Relaxed structures from a DFT study of one Sb atom on free-standing monolayer 1H-TaS2 with O in place of one S of the upper face

They can include metastable forms and reference structures, such as a clean host or a free molecule. Learned potentials proposed many of the starting structures, and made any amorphous part.

A slab (OS31SbTa16), relaxed in rev-vdW-DF2:
49
Lattice="13.3021 0 0 -6.6511 11.52 0 0 0 17" pbc="T T F"
S 13.279 0.019 6.285
S 3.328 0.024 6.413
S 9.95 0.024 6.403
S 1.655 2.916 6.441
S 4.979 2.895 6.441
S 11.593 2.882 6.405
S -0.02 5.777 6.411
S 6.631 5.774 6.447
S -1.688 8.646 6.448
S 1.641 8.637 6.434
S 4.967 8.637 6.432
S 8.272 8.639 6.408
S 6.619 0.033 6.462
S 8.279 2.899 6.489
S 3.309 5.77 6.451
S 9.922 5.775 6.459
Ta 1.613 0.942 7.868
Ta 11.653 0.959 7.916
Ta 6.647 9.662 7.923
Ta 4.953 1.009 8.013
Ta 8.333 0.953 8.018
Ta 3.353 3.842 8.007
Ta 9.992 3.849 8.025
Ta -0.08 3.858 7.971
Ta 6.61 3.883 8.041
Ta -1.674 6.685 7.994
Ta 1.626 6.705 8.003
Ta 4.983 6.711 8.015
Ta 8.268 6.742 8.023
Ta -3.391 9.609 7.969
Ta -0.006 9.612 8
Ta 3.302 9.636 7.978
O 13.267 0.012 9.046
S 1.582 2.919 9.55
S -1.707 8.644 9.531
S 5 8.704 9.524
S 6.622 0.021 9.566
S 10.032 0.016 9.55
S 11.65 2.821 9.559
S 4.972 2.893 9.607
S 8.296 2.893 9.57
S -0.034 5.761 9.574
S 3.3 5.776 9.575
S 6.631 5.793 9.609
S 9.937 5.784 9.576
S 1.656 8.649 9.558
S 8.248 8.708 9.558
S -3.35 11.471 9.57
Sb 1.081 0.675 10.715

A slab (OS31SbTa16), relaxed in rev-vdW-DF2:
49
Lattice="13.3021 0 0 -6.6511 11.52 0 0 0 17" pbc="T T F"
S 13.294 0.001 6.073
S 3.326 0.034 6.274
S 6.655 0.017 6.278
S 1.685 2.876 6.261
S 4.977 2.889 6.314
S 8.318 2.874 6.312
S 11.62 2.866 6.272
S 0.004 5.768 6.281
S 3.34 5.763 6.276
S 6.642 5.766 6.325
S 9.966 5.752 6.285
S -1.654 8.648 6.271
S 8.287 8.638 6.273
S 9.977 0.004 6.366
S 1.671 8.648 6.357
S 4.985 8.647 6.357
Ta 1.572 0.923 7.791
Ta 11.78 0.922 7.805
Ta 0.017 3.813 7.811
Ta -1.671 6.728 7.835
Ta -3.329 9.62 7.81
Ta -0.029 9.662 7.849
Ta 6.681 9.738 7.8
Ta 4.995 0.954 7.865
Ta 8.258 0.952 7.88
Ta 6.654 3.815 7.875
Ta 9.99 3.836 7.862
Ta 3.299 3.851 7.865
Ta 1.705 6.664 7.853
Ta 4.952 6.689 7.878
Ta 8.331 6.733 7.861
Ta 3.329 9.601 7.904
O 0.021 0.013 8.837
S 3.255 0.019 9.378
S 10.038 0.129 9.44
S -1.623 2.838 9.391
S 1.638 2.821 9.393
S 4.957 2.876 9.426
S 8.322 2.887 9.437
S -0.012 5.734 9.386
S -3.319 5.763 9.426
S 6.657 5.763 9.422
S 1.543 8.572 9.44
S 5.132 8.63 9.438
S -5.008 8.705 9.385
S -1.691 8.653 9.394
S 6.621 0.007 9.464
S 3.316 5.733 9.466
Sb 3.313 9.596 10.927

A slab (OS31SbTa16), relaxed in rev-vdW-DF2:
49
Lattice="13.3021 0 0 -6.6511 11.52 0 0 0 17" pbc="T T F"
S 13.268 0.018 6.075
S 6.604 0.032 6.281
S 9.927 0.051 6.288
S 1.647 2.879 6.257
S 4.949 2.901 6.32
S 8.275 2.904 6.302
S 11.568 2.898 6.283
S -0.048 5.785 6.288
S 3.313 5.765 6.289
S 6.614 5.783 6.325
S 9.924 5.784 6.282
S -1.716 8.671 6.343
S 1.615 8.669 6.284
S 4.982 8.654 6.257
S 3.288 0.02 6.36
S 8.279 8.663 6.356
Ta 1.491 0.942 7.797
Ta 11.699 0.93 7.807
Ta -0.023 3.812 7.809
Ta 1.652 6.731 7.836
Ta 3.333 9.627 7.81
Ta 6.585 9.756 7.795
Ta 5.005 0.978 7.879
Ta 8.264 0.987 7.869
Ta 3.258 3.849 7.865
Ta 6.632 3.845 7.88
Ta 9.932 3.867 7.869
Ta -1.734 6.698 7.851
Ta 8.308 6.703 7.88
Ta 4.942 6.776 7.865
Ta -3.364 9.62 7.902
Ta -0.015 9.671 7.851
O 13.246 0.029 8.839
S 9.993 0.037 9.378
S 3.227 0.148 9.436
S 1.581 2.848 9.404
S 11.613 2.848 9.382
S 4.942 2.912 9.434
S 8.295 2.892 9.445
S -0.032 5.749 9.378
S 3.292 5.777 9.428
S 6.6 5.782 9.429
S -1.577 8.59 9.441
S 1.654 8.673 9.382
S 4.976 8.729 9.403
S 8.134 8.651 9.439
S 6.639 0.025 9.462
S 9.948 5.756 9.462
Sb -3.355 9.619 10.925

A slab (OS31SbTa16), relaxed in rev-vdW-DF2:
49
Lattice="13.3021 0 0 -6.6511 11.52 0 0 0 17" pbc="T T F"
Sb 1.752 1.017 6.109
S 6.491 11.43 7.388
S 6.673 0.018 7.711
S 9.957 0.034 7.72
S 5.023 2.899 7.73
S 11.582 2.89 7.699
S 1.679 3.01 7.658
S -0.018 5.782 7.708
S 3.35 5.775 7.709
S 6.656 5.763 7.739
S 9.959 5.761 7.703
S -1.656 8.615 7.709
S 1.658 8.636 7.728
S 5.005 8.608 7.714
S 8.296 8.591 7.686
S -3.204 11.467 7.653
S 8.313 2.889 7.755
Ta 1.578 0.91 9.12
Ta 11.74 0.948 9.219
Ta -0.042 3.83 9.249
Ta -3.357 9.574 9.245
Ta 6.691 9.68 9.207
Ta 5.02 0.982 9.285
Ta 8.298 0.965 9.311
Ta 3.371 3.858 9.285
Ta 6.662 3.864 9.325
Ta 9.962 3.887 9.304
Ta -1.703 6.687 9.284
Ta 1.677 6.674 9.272
Ta 4.993 6.695 9.307
Ta 8.328 6.697 9.299
Ta -0.03 9.627 9.27
Ta 3.364 9.616 9.257
O 0.019 0.011 10.147
S 3.222 0.023 10.733
S 1.631 2.789 10.728
S 10.048 0.021 10.814
S 11.652 2.82 10.816
S -0.005 5.748 10.83
S -1.682 8.648 10.824
S 1.667 8.644 10.805
S 5.04 8.696 10.811
S 8.268 8.696 10.817
S 4.968 2.868 10.863
S 8.327 2.876 10.873
S -3.322 5.78 10.891
S 3.317 5.764 10.87
S 6.653 5.788 10.884
S -0.01 11.516 10.867

A slab (OS31SbTa16), relaxed in rev-vdW-DF2:
49
Lattice="13.3021 0 0 -6.6511 11.52 0 0 0 17" pbc="T T F"
Sb 6.68 9.515 6.11
S 0.031 0.206 7.39
S 6.676 0.037 7.703
S 3.391 0.061 7.686
S 9.974 0.066 7.699
S -1.668 2.902 7.721
S 1.731 2.904 7.715
S 5.021 2.896 7.742
S 6.684 5.744 7.73
S -3.298 5.755 7.711
S 0.035 5.789 7.728
S 3.359 5.754 7.708
S -4.849 8.584 7.655
S 4.918 8.583 7.66
S -1.605 8.668 7.71
S 1.669 8.666 7.71
S 8.339 2.899 7.757
Ta 6.685 9.721 9.122
Ta 1.646 0.907 9.208
Ta 11.734 0.901 9.219
Ta -3.284 9.662 9.246
Ta 5.048 0.98 9.299
Ta 8.301 0.971 9.305
Ta 0.039 3.823 9.259
Ta 6.67 3.846 9.326
Ta 3.381 3.873 9.307
Ta 9.999 3.876 9.311
Ta 1.742 6.749 9.273
Ta 5.027 6.692 9.287
Ta 8.344 6.702 9.286
Ta -1.667 6.751 9.271
Ta 0.042 9.673 9.284
Ta 3.348 9.664 9.25
O 0.033 0 10.149
S -5.025 8.74 10.733
S 5.085 8.736 10.73
S 3.287 0.034 10.818
S 10.07 0.042 10.817
S -1.612 2.831 10.814
S 1.673 2.828 10.812
S 0.032 5.778 10.807
S -1.646 8.675 10.825
S 1.705 8.672 10.829
S 6.67 0.01 10.89
S 4.998 2.886 10.881
S 8.357 2.892 10.872
S -3.294 5.793 10.869
S 3.352 5.788 10.872
S 6.684 5.806 10.865

A slab (OS31SbTa16), relaxed in rev-vdW-DF2:
49
Lattice="13.3021 0 0 -6.6511 11.52 0 0 0 17" pbc="T T F"
Sb 7.069 8.886 5.685
S 4.928 7.521 6.266
S 5.949 10.92 6.455
S -4.417 8.381 7.24
S 3.156 5.618 7.544
S 6.909 5.609 7.513
Ta 4.389 9.459 7.487
S 5.014 2.835 7.724
S -3.142 5.635 7.719
S 0.043 5.741 7.748
S -1.45 8.714 7.727
S 3.276 0.05 7.807
S 6.739 0.042 7.841
S 1.662 2.803 7.809
S 8.395 2.85 7.839
S -1.568 2.801 7.9
S 1.964 8.779 7.9
S 9.999 0.102 8.068
Ta 5.035 6.519 8.751
Ta 8.475 6.754 9.125
Ta -3.224 9.567 9.242
Ta 6.654 3.832 9.276
Ta 3.385 3.877 9.279
Ta 1.704 6.718 9.266
Ta -1.579 6.791 9.277
Ta 5.075 1.024 9.37
Ta 0.086 3.882 9.389
Ta 10.022 3.851 9.398
Ta 0.1 9.673 9.403
Ta 8.26 1.045 9.53
Ta 1.773 1.052 9.473
Ta 11.636 1.118 9.618
S 5.229 8.832 9.605
O 0.039 0.264 9.665
Ta 3.063 9.897 9.94
S 8.213 8.786 10.438
S 6.652 5.959 10.576
S 3.521 5.911 10.67
S -3.311 5.873 10.824
S 5.009 2.964 10.888
S 0.061 5.832 10.875
S -1.641 8.697 10.871
S -3.287 11.498 10.911
S 6.615 0.023 11.022
S 1.769 2.945 10.964
S 8.282 3.057 10.966
S -1.577 3.018 11.054
S 1.622 8.498 11.115
S 10.021 0.282 11.315

A slab (OS31SbTa16), relaxed in rev-vdW-DF2:
49
Lattice="13.3021 0 0 -6.6511 11.52 0 0 0 17" pbc="T T F"
S 4.452 8.999 6.178
S 0.056 0.47 6.84
S 10.001 0.196 7.059
S 8.332 8.324 7.062
S 1.501 8.561 7.109
S 3.412 0.093 7.168
S 6.659 0.06 7.205
S -1.643 3.071 7.202
S 1.765 3.106 7.248
S 0.038 5.838 7.244
S -1.687 8.653 7.202
S 8.331 2.938 7.31
S 9.976 5.753 7.299
S 5.044 2.954 7.357
S 6.573 5.772 7.626
S 3.502 5.922 7.607
Ta 5.84 8.059 7.662
Ta 3.207 9.653 8.357
Sb 7.188 10.193 8.514
Ta 11.734 1.121 8.637
Ta 1.751 1.131 8.679
Ta -0.038 9.65 8.747
Ta -3.328 9.658 8.721
Ta 5.049 0.983 8.823
Ta 8.328 0.954 8.774
Ta 0.024 3.968 8.826
Ta -1.655 6.757 8.814
Ta 3.384 3.827 8.948
Ta 10.02 3.872 8.871
Ta 1.607 6.733 8.884
Ta 6.739 3.748 9.004
Ta 8.476 6.663 8.996
O -0.012 0.39 9.681
Ta 5.014 6.169 9.686
S 4.844 8.51 9.817
S 3.511 11.422 10.116
S 1.742 8.757 10.229
S 3.29 0.027 10.306
S -1.683 8.703 10.324
S -1.585 2.867 10.35
S 1.633 2.869 10.392
S -0.033 5.836 10.435
S 8.325 8.612 10.389
S 0.053 11.504 10.36
S 5.015 2.821 10.512
S 8.454 2.759 10.455
S -3.183 5.74 10.486
S 6.96 5.59 10.822
S 3.019 5.662 10.752

A slab (OS31SbTa16), relaxed in rev-vdW-DF2:
49
Lattice="13.3021 0 0 -6.6511 11.52 0 0 0 17" pbc="T T F"
S 5.032 7.936 6.187
S 12.991 0.116 6.94
S 6.836 5.654 7.107
S -4.575 8.425 7.094
S 3.413 0.021 7.236
S 3.177 5.658 7.164
S 1.643 2.834 7.269
S 5.037 2.836 7.266
S 8.383 2.821 7.324
S -3.149 5.689 7.278
S 0.076 5.757 7.299
S -1.463 8.61 7.333
S -1.649 2.882 7.366
S 0.072 11.511 7.373
S 1.864 8.692 7.622
Ta 4.928 9.668 7.605
S 3.28 11.441 7.606
Ta 4.999 6.59 8.392
Sb 7.398 9.762 8.624
Ta 1.721 0.939 8.812
Ta 3.369 3.778 8.799
Ta 6.702 3.84 8.814
Ta 8.465 6.585 8.773
Ta -3.123 9.63 8.815
Ta 5.047 0.96 8.87
Ta 9.983 3.849 8.909
Ta 0.042 3.869 8.88
Ta -1.533 6.675 8.904
Ta 1.657 6.664 8.933
Ta 8.251 1.054 9.02
Ta 11.679 1.084 9.016
Ta 0.01 9.647 8.99
Ta 2.896 9.884 9.652
O -0.001 0.466 9.791
S 4.838 8.588 9.816
S 6.594 5.88 10.202
S 3.473 5.774 10.269
S 3.322 0.017 10.412
S 1.711 2.859 10.396
S 5.013 2.917 10.389
S -3.266 5.771 10.438
S -4.824 8.465 10.405
S -1.611 2.998 10.505
S 8.282 2.997 10.503
S 0.062 5.705 10.507
S -1.652 8.623 10.476
S 6.623 0.038 10.562
S 10.024 0.339 10.813
S 1.458 8.449 10.773

A slab (OS31SbTa16), relaxed in rev-vdW-DF2:
49
Lattice="13.3021 0 0 -6.6511 11.52 0 0 0 17" pbc="T T F"
S 6.649 11.518 6.285
S 3.33 0.024 6.406
S 9.976 0.027 6.404
S 1.679 2.886 6.431
S 4.992 2.878 6.447
S 11.631 2.878 6.403
S 6.658 5.749 6.439
S 0.015 5.768 6.432
S -1.657 8.646 6.445
S 1.663 8.637 6.412
S 4.978 8.616 6.441
S 8.319 8.614 6.414
S 6.637 0.029 6.457
S 8.305 2.888 6.487
S 3.334 5.757 6.452
S 9.957 5.759 6.461
Ta 1.635 0.92 7.922
Ta 11.671 0.934 7.916
Ta 6.666 9.641 7.869
Ta 8.339 0.931 8.024
Ta 4.97 0.975 8.021
Ta -0.016 3.832 7.977
Ta 3.355 3.836 8.015
Ta 6.62 3.843 8.04
Ta 10.015 3.816 8.016
Ta -1.652 6.708 7.998
Ta 1.68 6.746 8.002
Ta 5.026 6.683 8.007
Ta 8.278 6.712 8.012
Ta -3.339 9.641 7.968
Ta 0.047 9.616 7.992
Ta 3.298 9.649 7.97
O -0.003 0.012 9.044
S -1.624 2.812 9.548
S 1.637 2.825 9.523
S -1.664 8.664 9.531
S 4.938 8.676 9.55
S 3.259 0.01 9.558
S 6.636 0.01 9.574
S 10.057 0.009 9.56
S 4.976 2.868 9.606
S 8.319 2.876 9.57
S 0.013 5.75 9.557
S 3.323 5.762 9.574
S 6.657 5.755 9.607
S 9.97 5.763 9.565
S -4.934 8.673 9.569
S 1.67 8.657 9.57
Sb 6.632 10.233 10.715
